Relaxed structures: Zn0.1875Cd0.8125Se/Hg0.125Cd0.5Mg0.375S0.4375Se0.5625 on Zn0.25Cd0.75Se(001)

Each layer is strained to the substrate's lattice, and an alloy is one quasirandom cell.

Bulk Hg0.125Cd0.5Mg0.375S0.4375Se0.5625, strained in its (001) plane (8 Cd, 2 Hg, 6 Mg, 7 S and 9 Se atoms), relaxed in r2SCAN+rVV10:
32
Lattice="8.4825 0 0 0 8.4825 0 0 0 11.6604" pbc="T T T"
Cd 0.026 0.065 0.662
Cd 4.218 0.065 0.69
Mg 8.426 4.171 0.742
Cd 4.276 4.181 0.773
S 6.429 4.208 2.144
Se 6.373 0.023 2.213
Se 2.049 4.207 2.218
Se 2.111 0.029 2.288
Cd 6.407 6.274 3.635
Mg 2.035 2.143 3.75
Cd 6.437 2.199 3.707
Mg 2.113 6.335 3.658
Se 4.207 2.213 5.117
Se 4.219 6.27 5.126
S 0.038 2.155 5.194
Se 0.053 6.343 5.206
Mg 8.401 0.083 6.519
Cd 4.3 0.007 6.553
Mg 0 4.176 6.621
Mg 4.243 4.23 6.685
S 2.108 4.194 7.899
S 6.377 4.204 7.913
Se 2.054 0.033 7.956
S 6.426 0.044 7.965
Cd 6.39 6.353 9.301
Cd 6.373 2.139 9.438
Hg 2.091 6.28 9.388
Hg 2.107 2.184 9.516
S 4.273 2.148 10.893
S 8.443 2.203 10.942
Se 4.278 6.341 10.894
Se 8.439 6.29 10.958

A superlattice of the two layers (33 Cd, 2 Hg, 9 Mg, 9 S, 39 Se and 4 Zn atoms), relaxed in r2SCAN:
96
Lattice="8.4825 0 0 0 8.4825 0 0 0 35.7044" pbc="T T T"
Zn 0.018 0.053 0.722
Cd 0.026 4.19 0.713
Cd 4.232 4.248 0.844
Cd 4.25 8.475 0.814
Se 1.986 0.013 2.209
Se 6.52 0.015 2.186
Se 2.082 4.24 2.345
Se 6.416 4.241 2.301
Cd 2.041 2.084 3.848
Cd 6.456 2.092 3.824
Cd 2.028 6.409 3.83
Cd 6.47 6.403 3.806
Se 4.255 6.376 5.243
Se 4.255 2.115 5.268
Se 8.481 2.122 5.524
Se 8.481 6.369 5.522
Zn 0 0.004 6.826
Zn 0.001 4.245 6.835
Cd 4.247 4.253 6.81
Cd 4.248 8.478 6.815
Se 2.012 0.002 8.221
Se 6.477 0.003 8.227
Se 2.009 4.244 8.249
Se 6.481 4.245 8.255
Cd 2.049 2.107 9.807
Cd 6.435 2.106 9.81
Cd 2.048 6.381 9.806
Cd 6.436 6.382 9.809
Se 4.241 2.114 11.273
Se 4.241 6.373 11.269
Se 0.001 2.007 11.474
Se 0.001 6.478 11.47
Cd 4.246 4.245 12.82
Cd 4.236 0.001 12.858
Cd 8.474 4.244 12.885
Zn -0.001 8.482 12.9
Se 2.015 8.478 14.317
Se 6.461 8.477 14.312
Se 2.14 4.249 14.394
Se 6.338 4.247 14.414
Cd 2.09 2.104 15.912
Cd 6.382 2.088 15.922
Cd 2.1 6.381 15.933
Cd 6.373 6.394 15.942
Se 4.231 2.111 17.453
Se 8.482 2.179 17.514
Se 8.481 6.306 17.521
Se 4.232 6.375 17.486
Cd 0.03 0.003 19
Cd 4.201 0.018 19.043
Cd 4.249 4.228 19.041
Mg 8.436 4.242 19.027
S 6.42 4.232 20.402
Se 6.372 0.008 20.528
Se 2.039 4.232 20.525
Se 2.1 0.013 20.639
Cd 6.394 6.26 21.94
Mg 2.03 2.156 22.036
Cd 6.436 2.219 21.965
Mg 2.096 6.33 21.994
Se 4.207 2.22 23.383
Se 4.211 6.267 23.426
S 0.03 2.151 23.462
Se 0.035 6.336 23.506
Cd 4.3 0.019 24.824
Mg 8.403 0.083 24.786
Mg 8.48 4.161 24.876
Mg 4.246 4.222 24.952
S 2.105 4.189 26.14
Se 2.05 0.033 26.219
S 6.43 0.042 26.226
S 6.379 4.199 26.158
Cd 6.391 6.342 27.549
Hg 2.09 6.267 27.633
Cd 6.37 2.144 27.685
Hg 2.107 2.194 27.764
S 4.271 2.171 29.136
Se 4.277 6.313 29.139
S 8.441 2.214 29.18
Se 8.439 6.264 29.201
Cd 0.026 0.06 30.523
Cd 4.213 0.064 30.546
Cd 4.281 4.176 30.718
Mg 8.424 4.158 30.654
Se 6.369 0.028 32.05
Se 2.112 0.03 32.13
Se 2.033 4.196 32.147
S 6.445 4.191 32.085
Cd 6.408 6.312 33.501
Mg 2.103 6.364 33.514
Mg 2.037 2.098 33.63
Cd 6.46 2.144 33.615
Se 4.203 2.134 34.983
Se 4.205 6.346 34.954
S 0.063 1.997 35.082
Se 0.061 6.476 35.051
